Relaxed structures from a DFT study of an adlayer of atomic N on Si-terminated NiSi2(111)

They can include metastable forms and reference structures, such as a clean host or a free molecule. Learned potentials proposed many of the starting structures, and made any amorphous part.

A slab (N9Ni36Si72), relaxed in rev-vdW-DF2 with the first 54 atoms held:
117
Lattice="11.5344 0 0 -5.7672 9.9891 0 0 0 25" pbc="T T F"
Si 0 2.22 6
Si 3.845 2.22 6
Si 7.69 2.22 6
Si -1.922 5.55 6
Si 1.922 5.55 6
Si 5.767 5.55 6
Si -3.845 8.879 6
Si 0 8.879 6
Si 3.845 8.879 6
Ni 1.922 1.11 6.785
Ni 5.767 1.11 6.785
Ni 9.612 1.11 6.785
Ni 0 4.44 6.785
Ni 3.845 4.44 6.785
Ni 7.69 4.44 6.785
Ni -1.922 7.769 6.785
Ni 1.922 7.769 6.785
Ni 5.767 7.769 6.785
Si 0 0 7.57
Si 3.845 0 7.57
Si 7.69 0 7.57
Si -1.922 3.33 7.57
Si 1.922 3.33 7.57
Si 5.767 3.33 7.57
Si -3.845 6.659 7.57
Si 0 6.659 7.57
Si 3.845 6.659 7.57
Si 1.922 1.11 9.139
Si 5.767 1.11 9.139
Si 9.612 1.11 9.139
Si 0 4.44 9.139
Si 3.845 4.44 9.139
Si 7.69 4.44 9.139
Si -1.922 7.769 9.139
Si 1.922 7.769 9.139
Si 5.767 7.769 9.139
Ni 0 0 9.924
Ni 3.845 0 9.924
Ni 7.69 0 9.924
Ni -1.922 3.33 9.924
Ni 1.922 3.33 9.924
Ni 5.767 3.33 9.924
Ni -3.845 6.659 9.924
Ni 0 6.659 9.924
Ni 3.845 6.659 9.924
Si 0 2.22 10.709
Si 3.845 2.22 10.709
Si 7.69 2.22 10.709
Si -1.922 5.55 10.709
Si 1.922 5.55 10.709
Si 5.767 5.55 10.709
Si -3.845 8.879 10.709
Si 0 8.879 10.709
Si 3.845 8.879 10.709
Si -1.882 3.306 12.249
Si -5.698 9.985 12.25
Si 3.821 0.013 12.283
Si 5.715 3.312 12.298
Si 7.719 6.6 12.262
Si 1.937 9.96 12.251
Si 1.952 3.422 12.392
Si 0.102 6.578 12.358
Si 3.835 6.586 12.36
Ni 0.048 2.21 13.035
Ni 7.686 2.228 12.99
Ni -1.885 5.471 13.047
Ni -0.009 8.854 12.952
Ni 3.918 8.861 12.957
Ni 5.82 5.504 13.101
Ni -3.83 8.819 13.067
Ni 3.802 2.207 13.174
Ni 1.983 5.598 13.593
Si 9.616 1.11 13.707
Si 5.762 1.103 13.819
Si -1.911 7.676 13.812
Si 5.812 7.702 13.924
Si 1.94 1.028 14.025
Si 7.728 4.396 13.979
Si 1.976 7.905 13.956
Si 0.023 4.38 14.076
Si 3.934 4.388 14.115
Si -0.142 8.88 15.198
Si 4.1 8.928 15.236
Si -0.054 2.093 15.342
Si 7.653 2.165 15.299
Si -1.915 5.391 15.438
Si -3.772 8.744 15.436
Si 5.855 5.499 15.492
Si 3.903 2.213 15.711
Ni 9.538 1.035 15.941
Si 2.061 5.831 15.979
Ni 1.961 9.023 15.994
Ni 5.794 0.971 16.1
Ni -1.91 7.581 16.054
Ni 5.874 7.747 16.241
Ni 7.737 4.247 16.344
Ni 2.057 0.786 16.351
Ni 4.128 4.36 16.443
Ni -0.179 4.182 16.486
N 2.841 2.824 17.006
N 0.661 6.062 16.959
N 3.39 6.186 17.038
Si 7.738 6.496 16.961
Si -1.705 9.693 17.052
Si 9.478 3.012 17.222
Si 6.098 2.993 17.357
Si 0.455 7.691 17.439
Si 1.189 2.711 17.477
Si 3.494 7.811 17.487
Si 10.878 0.281 17.805
Si 7.776 0.442 17.825
N -1.075 8.3 17.891
N 0.803 1.115 18.019
N 9.373 1.241 18.049
N 4.926 8.586 17.985
N 6.442 1.445 18.079
N 1.956 8.596 18.096

A slab (N9Ni36Si72), relaxed in rev-vdW-DF2 with the first 54 atoms held:
117
Lattice="11.5344 0 0 -5.7672 9.9891 0 0 0 25" pbc="T T F"
Si 0 2.22 6
Si 3.845 2.22 6
Si 7.69 2.22 6
Si -1.922 5.55 6
Si 1.922 5.55 6
Si 5.767 5.55 6
Si -3.845 8.879 6
Si 0 8.879 6
Si 3.845 8.879 6
Ni 1.922 1.11 6.785
Ni 5.767 1.11 6.785
Ni 9.612 1.11 6.785
Ni 0 4.44 6.785
Ni 3.845 4.44 6.785
Ni 7.69 4.44 6.785
Ni -1.922 7.769 6.785
Ni 1.922 7.769 6.785
Ni 5.767 7.769 6.785
Si 0 0 7.57
Si 3.845 0 7.57
Si 7.69 0 7.57
Si -1.922 3.33 7.57
Si 1.922 3.33 7.57
Si 5.767 3.33 7.57
Si -3.845 6.659 7.57
Si 0 6.659 7.57
Si 3.845 6.659 7.57
Si 1.922 1.11 9.139
Si 5.767 1.11 9.139
Si 9.612 1.11 9.139
Si 0 4.44 9.139
Si 3.845 4.44 9.139
Si 7.69 4.44 9.139
Si -1.922 7.769 9.139
Si 1.922 7.769 9.139
Si 5.767 7.769 9.139
Ni 0 0 9.924
Ni 3.845 0 9.924
Ni 7.69 0 9.924
Ni -1.922 3.33 9.924
Ni 1.922 3.33 9.924
Ni 5.767 3.33 9.924
Ni -3.845 6.659 9.924
Ni 0 6.659 9.924
Ni 3.845 6.659 9.924
Si 0 2.22 10.709
Si 3.845 2.22 10.709
Si 7.69 2.22 10.709
Si -1.922 5.55 10.709
Si 1.922 5.55 10.709
Si 5.767 5.55 10.709
Si -3.845 8.879 10.709
Si 0 8.879 10.709
Si 3.845 8.879 10.709
Si 0.094 0.021 12.249
Si 1.961 9.938 12.248
Si -1.899 3.35 12.251
Si 5.722 3.331 12.309
Si 0.085 6.537 12.349
Si 3.818 6.607 12.319
Si 7.681 6.625 12.313
Si -1.903 9.96 12.255
Si 1.966 3.349 12.361
Ni 7.693 2.221 12.936
Ni 0.015 8.79 12.938
Ni 0.018 2.243 13.009
Ni 3.952 8.875 12.962
Ni 3.828 2.131 13.146
Ni -1.917 5.506 13.096
Ni -3.792 8.879 13.099
Ni 5.7 5.538 13.173
Ni 2 5.49 13.443
Si 9.607 1.152 13.708
Si 5.832 1.045 13.772
Si 7.653 4.453 13.919
Si -1.886 7.684 13.923
Si 2.006 7.793 13.868
Si 5.876 7.752 13.958
Si -0.013 4.403 14.107
Si 3.915 4.216 14.189
Si 1.943 1.097 14.251
Si -0.03 8.803 15.216
Si 4.242 9.056 15.213
Si -0.094 2.184 15.33
Si 7.737 2.341 15.254
Si 4.11 1.875 15.546
Si -3.578 8.883 15.452
Si -1.99 5.397 15.555
Si 5.501 5.738 15.673
Si 2.399 5.427 15.896
Ni 2.114 8.848 15.872
Ni 6.178 0.879 15.972
Ni 9.519 1.1 15.964
Ni 7.421 4.503 16.184
Ni -1.795 7.635 16.233
Ni 6.059 8.014 16.252
Ni 4.335 3.846 16.531
Ni -0.323 4.097 16.545
N 3.899 6.128 16.6
Ni 2.655 0.688 16.777
N 1.074 5.806 16.925
Si -3.804 6.642 16.889
Si 3.715 7.756 17.275
Si 0.783 7.427 17.351
Si 1.286 2.588 17.514
Si 9.357 2.928 17.622
Si 7.855 0.161 17.742
Si 6.136 2.729 17.697
Si 10.937 0.189 17.804
Si -1.085 9.844 17.805
N 7.72 3.388 17.865
N -0.675 8.15 17.852
N 0.861 1 17.985
N 5.058 8.499 17.988
N 6.248 0.889 18.071
N 9.384 1.078 18.101
N 2.192 8.329 18.054

A slab (N11Ni36Si72), relaxed in rev-vdW-DF2 with the first 54 atoms held:
119
Lattice="11.5344 0 0 -5.7672 9.9891 0 0 0 25" pbc="T T F"
Si 0 2.22 6
Si 3.845 2.22 6
Si 7.69 2.22 6
Si -1.922 5.55 6
Si 1.922 5.55 6
Si 5.767 5.55 6
Si -3.845 8.879 6
Si 0 8.879 6
Si 3.845 8.879 6
Ni 1.922 1.11 6.785
Ni 5.767 1.11 6.785
Ni 9.612 1.11 6.785
Ni 0 4.44 6.785
Ni 3.845 4.44 6.785
Ni 7.69 4.44 6.785
Ni -1.922 7.769 6.785
Ni 1.922 7.769 6.785
Ni 5.767 7.769 6.785
Si 0 0 7.57
Si 3.845 0 7.57
Si 7.69 0 7.57
Si -1.922 3.33 7.57
Si 1.922 3.33 7.57
Si 5.767 3.33 7.57
Si -3.845 6.659 7.57
Si 0 6.659 7.57
Si 3.845 6.659 7.57
Si 1.922 1.11 9.139
Si 5.767 1.11 9.139
Si 9.612 1.11 9.139
Si 0 4.44 9.139
Si 3.845 4.44 9.139
Si 7.69 4.44 9.139
Si -1.922 7.769 9.139
Si 1.922 7.769 9.139
Si 5.767 7.769 9.139
Ni 0 0 9.924
Ni 3.845 0 9.924
Ni 7.69 0 9.924
Ni -1.922 3.33 9.924
Ni 1.922 3.33 9.924
Ni 5.767 3.33 9.924
Ni -3.845 6.659 9.924
Ni 0 6.659 9.924
Ni 3.845 6.659 9.924
Si 0 2.22 10.709
Si 3.845 2.22 10.709
Si 7.69 2.22 10.709
Si -1.922 5.55 10.709
Si 1.922 5.55 10.709
Si 5.767 5.55 10.709
Si -3.845 8.879 10.709
Si 0 8.879 10.709
Si 3.845 8.879 10.709
Si -1.88 3.309 12.246
Si 1.929 9.933 12.248
Si 0.102 0.036 12.278
Si 5.72 3.295 12.29
Si 7.703 6.61 12.293
Si -1.981 9.981 12.261
Si 1.965 3.482 12.377
Si 0.122 6.631 12.352
Si 3.907 6.623 12.37
Ni 7.67 2.137 12.951
Ni 3.76 2.207 12.987
Ni 0.064 2.256 13.022
Ni -1.853 5.524 12.998
Ni -0.045 8.882 13.011
Ni 3.952 8.909 12.998
Ni -3.844 8.819 13.093
Ni 5.813 5.453 13.189
Ni 2.076 5.702 13.54
Si 9.66 1.17 13.751
Si 7.803 4.319 13.778
Si 5.588 1.201 13.889
Si 0.106 4.46 13.948
Si -1.955 7.694 13.926
Si 5.807 7.699 13.949
Si 1.974 8.019 14.006
Si 1.972 1.075 14.062
Si 3.893 4.262 14.161
Si 7.505 1.893 15.243
Si -1.8 5.478 15.346
Si -0.272 9.091 15.26
Si 4.078 9.098 15.298
Si 0.018 2.243 15.358
Si 6.248 5.443 15.532
Si -3.871 8.813 15.517
Si 2.092 5.925 15.919
Ni 1.879 9.438 15.941
Ni 9.552 1.299 16.025
Ni 8.112 3.952 15.952
Ni 0.087 4.522 16.201
Ni -1.997 7.614 16.21
Ni 5.801 7.67 16.232
Ni 5.535 1.234 16.259
Ni 1.915 0.918 16.369
Si 3.96 3.034 16.428
N 0.726 6.374 16.846
N 3.447 6.28 16.989
Si -1.852 9.823 17.107
N 2.486 2.947 17.247
Ni 4.919 4.986 17.233
Si 8.094 5.936 17.342
Si 0.412 7.944 17.408
Si 3.428 7.942 17.443
Si 9.633 3.036 17.749
Si 6.532 3.387 17.753
Si 7.776 0.602 17.893
Si 0.962 2.617 17.858
N -1.129 8.466 17.941
N 8.212 4.095 18.009
Si 10.847 0.245 18.06
N 6.522 1.703 18.126
N -0.357 3.649 18.085
N 4.864 8.575 18.076
N 1.914 8.759 18.075
N 0.795 0.977 18.23
N 9.391 1.274 18.275

A slab (N11Ni36Si72), relaxed in rev-vdW-DF2 with the first 54 atoms held:
119
Lattice="11.5344 0 0 -5.7672 9.9891 0 0 0 25" pbc="T T F"
Si 0 2.22 6
Si 3.845 2.22 6
Si 7.69 2.22 6
Si -1.922 5.55 6
Si 1.922 5.55 6
Si 5.767 5.55 6
Si -3.845 8.879 6
Si 0 8.879 6
Si 3.845 8.879 6
Ni 1.922 1.11 6.785
Ni 5.767 1.11 6.785
Ni 9.612 1.11 6.785
Ni 0 4.44 6.785
Ni 3.845 4.44 6.785
Ni 7.69 4.44 6.785
Ni -1.922 7.769 6.785
Ni 1.922 7.769 6.785
Ni 5.767 7.769 6.785
Si 0 0 7.57
Si 3.845 0 7.57
Si 7.69 0 7.57
Si -1.922 3.33 7.57
Si 1.922 3.33 7.57
Si 5.767 3.33 7.57
Si -3.845 6.659 7.57
Si 0 6.659 7.57
Si 3.845 6.659 7.57
Si 1.922 1.11 9.139
Si 5.767 1.11 9.139
Si 9.612 1.11 9.139
Si 0 4.44 9.139
Si 3.845 4.44 9.139
Si 7.69 4.44 9.139
Si -1.922 7.769 9.139
Si 1.922 7.769 9.139
Si 5.767 7.769 9.139
Ni 0 0 9.924
Ni 3.845 0 9.924
Ni 7.69 0 9.924
Ni -1.922 3.33 9.924
Ni 1.922 3.33 9.924
Ni 5.767 3.33 9.924
Ni -3.845 6.659 9.924
Ni 0 6.659 9.924
Ni 3.845 6.659 9.924
Si 0 2.22 10.709
Si 3.845 2.22 10.709
Si 7.69 2.22 10.709
Si -1.922 5.55 10.709
Si 1.922 5.55 10.709
Si 5.767 5.55 10.709
Si -3.845 8.879 10.709
Si 0 8.879 10.709
Si 3.845 8.879 10.709
Si -1.881 3.309 12.246
Si 1.928 9.933 12.248
Si 0.102 0.036 12.278
Si 5.718 3.295 12.29
Si 7.703 6.61 12.293
Si -1.982 9.981 12.261
Si 1.964 3.482 12.377
Si 0.122 6.632 12.352
Si 3.906 6.624 12.371
Ni 7.668 2.137 12.95
Ni 3.759 2.207 12.987
Ni 0.063 2.256 13.021
Ni -1.854 5.524 12.998
Ni -0.046 8.883 13.011
Ni 3.952 8.911 12.999
Ni -3.846 8.818 13.093
Ni 5.812 5.453 13.19
Ni 2.075 5.702 13.542
Si 9.658 1.171 13.752
Si 7.802 4.318 13.778
Si 5.588 1.202 13.888
Si 0.105 4.461 13.948
Si -1.956 7.695 13.927
Si 5.807 7.698 13.953
Si 1.973 8.021 14.006
Si 1.972 1.075 14.06
Si 3.892 4.261 14.162
Si 7.508 1.89 15.242
Si -1.801 5.478 15.346
Si -0.27 9.092 15.26
Si 4.084 9.097 15.301
Si 0.02 2.244 15.357
Si 6.249 5.442 15.53
Si -3.87 8.815 15.517
Si 2.092 5.924 15.92
Ni 1.883 9.439 15.942
Ni 9.556 1.298 16.028
Ni 8.115 3.949 15.952
Ni 0.087 4.522 16.2
Ni -1.998 7.613 16.212
Ni 5.808 7.665 16.239
Ni 5.534 1.236 16.26
Ni 1.918 0.92 16.367
Si 3.962 3.038 16.427
N 0.726 6.374 16.845
N 3.445 6.277 16.992
Si -1.851 9.822 17.108
N 2.487 2.95 17.247
Ni 4.922 4.988 17.235
Si 8.093 5.937 17.341
Si 0.413 7.944 17.409
Si 3.428 7.94 17.443
Si 9.634 3.037 17.755
Si 6.533 3.388 17.757
Si 7.776 0.603 17.895
Si 0.963 2.618 17.856
N -1.128 8.465 17.942
Si 10.846 0.246 18.043
N 8.213 4.097 18.01
N 6.521 1.704 18.127
N -0.356 3.649 18.087
N 4.864 8.576 18.074
N 1.914 8.76 18.074
N 0.794 0.977 18.221
N 9.39 1.276 18.276
